Relaxed structures: CuAl2SiN4

In CuAl2SiN4, one Cu atom in 4 was replaced by Li, Ni or Ag. All runs used one cell of 32 atoms, in which the atoms and the lattice relaxed.

CuAl2SiN4 (P-6m2), relaxed in PBEsol (VASP):
{"group": "P-6m2", "cell": {"a": 3.164, "c": 9.124}, "sites": [["Al", "2g", 0, 0, 0.2791], ["Cu", "1d", "1/3", "2/3", 0.5], ["N", "1b", 0, 0, 0.5], ["N", "1e", "2/3", "1/3", 0], ["N", "2h", "1/3", "2/3", 0.2186], ["Si", "1c", "1/3", "2/3", 0]]}

Li substituting for Cu in CuAl2SiN4 (P-6m2), 1 in 4, relaxed in PBEsol (VASP):
{"group": "P-6m2", "cell": {"a": 6.318, "c": 9.05}, "sites": [["Al", "2h", "1/3", "2/3", 0.2769], ["Al", "6n", 0.3328, 0.1664, 0.2826], ["Cu", "3k", 0.0001, 0.5001, 0.5], ["Li", "1b", 0, 0, 0.5], ["N", "1d", "1/3", "2/3", 0.5], ["N", "1e", "2/3", "1/3", 0], ["N", "2g", 0, 0, 0.2258], ["N", "3j", 0.1654, 0.3308, 0], ["N", "3k", 0.334, 0.167, 0.5], ["N", "6n", 0.5003, 0.0005, 0.2179], ["Si", "1a", 0, 0, 0], ["Si", "3j", 0.5006, 0.0012, 0]]}

Ni substituting for Cu in CuAl2SiN4 (P-6m2), 1 in 4, relaxed in PBEsol (VASP):
{"group": "P-6m2", "cell": {"a": 6.316, "c": 9.132}, "sites": [["Al", "2h", "1/3", "2/3", 0.2819], ["Al", "6n", 0.332, 0.166, 0.279], ["Cu", "3k", 0.5021, 0.0041, 0.5], ["N", "1d", "1/3", "2/3", 0.5], ["N", "1e", "2/3", "1/3", 0], ["N", "2g", 0, 0, 0.2159], ["N", "3j", 0.1669, 0.3338, 0], ["N", "3k", 0.3248, 0.1624, 0.5], ["N", "6n", 0.0003, 0.5001, 0.2191], ["Ni", "1b", 0, 0, 0.5], ["Si", "1a", 0, 0, 0], ["Si", "3j", 0.0001, 0.5001, 0]]}

Ag substituting for Cu in CuAl2SiN4 (P-6m2), 1 in 4, relaxed in PBEsol (VASP):
{"group": "P-6m2", "cell": {"a": 6.387, "c": 9.151}, "sites": [["Ag", "1b", 0, 0, 0.5], ["Al", "2h", "1/3", "2/3", 0.2774], ["Al", "6n", 0.3373, 0.1687, 0.2764], ["Cu", "3k", 0.0067, 0.5033, 0.5], ["N", "1d", "1/3", "2/3", 0.5], ["N", "1e", "2/3", "1/3", 0], ["N", "2g", 0, 0, 0.2205], ["N", "3j", 0.1654, 0.3308, 0], ["N", "3k", 0.3623, 0.1811, 0.5], ["N", "6n", 0.0009, 0.5005, 0.2165], ["Si", "1a", 0, 0, 0], ["Si", "3j", 0.5001, 0.0003, 0]]}
